Relaxed structures from a DFT study of these cases:
- methoxo(methyl)bis(methylcyclopentadienyl)hafnium adsorbed on a full inhibitor layer of aniline (bound by aniline + OH* → C6H6N* + H2O; 4.2 per nm²) on amorphous HfO2 with 6.7 OH per nm²
- the reaction [C6H6N]* + Hf(MeCp)2Me(OMe) → Me* + [C6H6N]Hf(MeCp)2(OMe) (Hf(MeCp)2Me(OMe) = methoxo(methyl)bis(methylcyclopentadienyl)hafnium) at a full inhibitor layer of aniline (bound by aniline + OH* → C6H6N* + H2O; 4.2 per nm²) on amorphous HfO2 with 6.7 OH per nm²
- the reaction O-H* + Hf(MeCp)2Me(OMe) → O-Hf(MeCp)2(OMe)* + CH4 (Hf(MeCp)2Me(OMe) = methoxo(methyl)bis(methylcyclopentadienyl)hafnium) at a full inhibitor layer of aniline (bound by aniline + OH* → C6H6N* + H2O; 4.2 per nm²) on amorphous HfO2 with 6.7 OH per nm²
- the reaction O-H* + Hf(MeCp)2Me(OMe) → O-Hf(MeCp)2Me* + MeOH (Hf(MeCp)2Me(OMe) = methoxo(methyl)bis(methylcyclopentadienyl)hafnium) at a full inhibitor layer of aniline (bound by aniline + OH* → C6H6N* + H2O; 4.2 per nm²) on amorphous HfO2 with 6.7 OH per nm²
- methoxo(methyl)bis(methylcyclopentadienyl)hafnium adsorbed on a full inhibitor layer of aniline (bound by aniline + OH* → C6H6N* + H2O; 4.2 per nm²), less one molecule per cell, on amorphous HfO2 with 6.7 OH per nm²
- the reaction O-H* + Hf(MeCp)2Me(OMe) → O-Hf(MeCp)2Me* + MeOH (Hf(MeCp)2Me(OMe) = methoxo(methyl)bis(methylcyclopentadienyl)hafnium) at a full inhibitor layer of aniline (bound by aniline + OH* → C6H6N* + H2O; 4.2 per nm²), less one molecule per cell, on amorphous HfO2 with 6.7 OH per nm²
- the reaction [C6H6N]* + Hf(MeCp)2Me(OMe) → Me* + [C6H6N]Hf(MeCp)2(OMe) (Hf(MeCp)2Me(OMe) = methoxo(methyl)bis(methylcyclopentadienyl)hafnium) at a full inhibitor layer of aniline (bound by aniline + OH* → C6H6N* + H2O; 4.2 per nm²), less one molecule per cell, on amorphous HfO2 with 6.7 OH per nm²
- the reaction O-H* + Hf(MeCp)2Me(OMe) → O-Hf(MeCp)2(OMe)* + CH4 (Hf(MeCp)2Me(OMe) = methoxo(methyl)bis(methylcyclopentadienyl)hafnium) at a full inhibitor layer of aniline (bound by aniline + OH* → C6H6N* + H2O; 4.2 per nm²), less one molecule per cell, on amorphous HfO2 with 6.7 OH per nm²

They can include metastable forms and reference structures, such as a clean host or a free molecule. Learned potentials proposed many of the starting structures, and made any amorphous part.

A slab (C19H31Hf28N3O59), relaxed in r2SCAN+rVV10 with the first 49 atoms held:
140
Lattice="11.0452 0 0 -0.3012 10.8186 0 0 0 32.5" pbc="T T F"
H 3.936 6.808 6
O 4.147 7.473 6.655
H 0.503 1.544 7.021
H 2.618 3.776 7.005
O 1.034 0.885 7.479
O 1.971 3.436 7.627
H 6.892 8.544 7.691
O 1.544 9.102 7.869
O 9.528 8.735 8.066
Hf 3.057 7.979 8.209
H 4.377 10.627 8.22
O 2.018 6.307 8.3
O 4.565 9.685 8.312
O 6.901 8.257 8.61
Hf -0.088 9.996 8.559
O 10.165 4.413 8.75
Hf 2.333 1.742 8.914
O 4.261 1.958 8.916
Hf 1.026 4.792 8.981
H 6.879 6.044 8.958
O 9.872 0.572 9.287
O 6.962 5.309 9.578
O 7.571 2.533 9.751
Hf 8.725 8.243 9.782
O 1.72 0.124 9.932
Hf 5.617 9.168 10.042
O 1.548 3.061 10.13
Hf 8.717 4.309 10.109
O 3.958 7.954 10.117
Hf 5.618 2.347 10.356
O 9.403 6.454 10.389
O 10.53 9.066 10.431
O 5.564 0.263 10.567
Hf 8.797 1.012 10.78
O 7.66 9.826 10.836
O 0.983 5.385 10.872
O 5.046 4.194 10.951
O 6.887 7.56 10.973
O 9.74 2.813 11.216
Hf 6.206 5.764 11.69
O 1.466 8.172 11.661
Hf 0.733 10.249 11.7
Hf -0.152 6.857 11.828
Hf 0.517 3.438 11.92
O 7.726 4.499 11.956
O 4.279 2.079 12.061
O 6.846 1.814 12.203
Hf 3.387 7.977 12.179
O 5.192 9.052 12.168
O 9.965 0.186 12.259
O 4.176 6.118 12.339
O 1.003 1.487 12.351
O 2.791 10.184 12.545
Hf 5.163 0.298 12.64
O 10.279 5.032 12.58
Hf 4.045 3.975 12.807
O 9.398 8.107 12.797
Hf 7.372 8.685 12.763
O 2.083 3.972 13.15
O 6.745 6.878 13.471
O 6.695 10.453 13.525
Hf 7.484 3.139 13.581
O 5.802 4.307 13.622
O 0.437 9.91 13.721
O 0.391 6.855 13.893
Hf 10.783 1.067 13.986
O -0.054 3.147 14.192
O 3.003 8.125 14.247
O 8.855 1.741 14.291
O 4.436 0.102 14.538
Hf 10.236 5.13 14.562
Hf 10.147 8.613 14.748
O 8.291 4.682 14.833
Hf 2.23 10.09 14.754
O 7.919 8.733 14.891
O 6.52 1.902 15
O 3.878 2.854 15.009
H 5.734 4.946 14.954
O 1.579 1.223 15.103
Hf 1.875 3.342 15.113
O 3.204 5.27 15.082
Hf 7.913 0.144 15.182
Hf 1.889 6.817 15.349
Hf 7.492 6.648 15.387
O 9.619 10.529 15.355
O 9.505 6.812 15.569
O 0.742 5.018 15.813
O 0.949 8.628 15.844
O 5.834 5.383 15.883
Hf 4.896 1.437 15.983
O 6.56 0.122 16.752
H 3.952 9.775 16.782
N 3.248 10.517 16.819
H 7.41 3.549 16.851
Hf 4.151 4.851 16.894
O 2.427 3.584 17.198
O 2.821 6.555 17.204
N 7.042 7.315 17.33
H 9.534 8.271 17.317
H 6.331 10.381 17.545
H 1.708 4.105 17.582
N 4.984 2.859 17.737
H 6.2 6.927 17.743
H 1.713 1.363 17.762
C 7.384 3.317 17.908
H 2.761 7.051 18.024
C 8.854 8.808 17.968
C 7.543 8.326 18.122
C 2.669 10.48 18.1
H 9.441 3.813 18.202
H 4.22 2.606 18.365
C 2.032 0.625 18.486
C 6.184 2.914 18.501
H 10.348 10.206 18.55
C 8.528 3.47 18.678
C 9.33 9.875 18.712
H 3.78 8.767 18.752
C 4.715 5.636 18.949
C 3.041 9.509 19.039
C 6.758 8.944 19.121
H 4.529 6.683 19.209
H 5.724 5.39 19.295
H 5.765 8.557 19.317
H 4.038 5.053 19.6
C 8.528 10.497 19.662
C 1.521 0.632 19.776
C 6.172 2.626 19.868
C 7.244 10.006 19.873
C 8.504 3.219 20.045
H 0.796 1.391 20.052
H 9.197 0.52 20.232
H 5.246 2.303 20.335
C 2.515 9.512 20.323
C 7.32 2.785 20.631
H 9.393 3.362 20.648
H 6.604 10.457 20.623
C 1.602 10.489 20.705
H 2.827 8.75 21.029
H 7.285 2.574 21.694
H 1.189 10.494 21.705
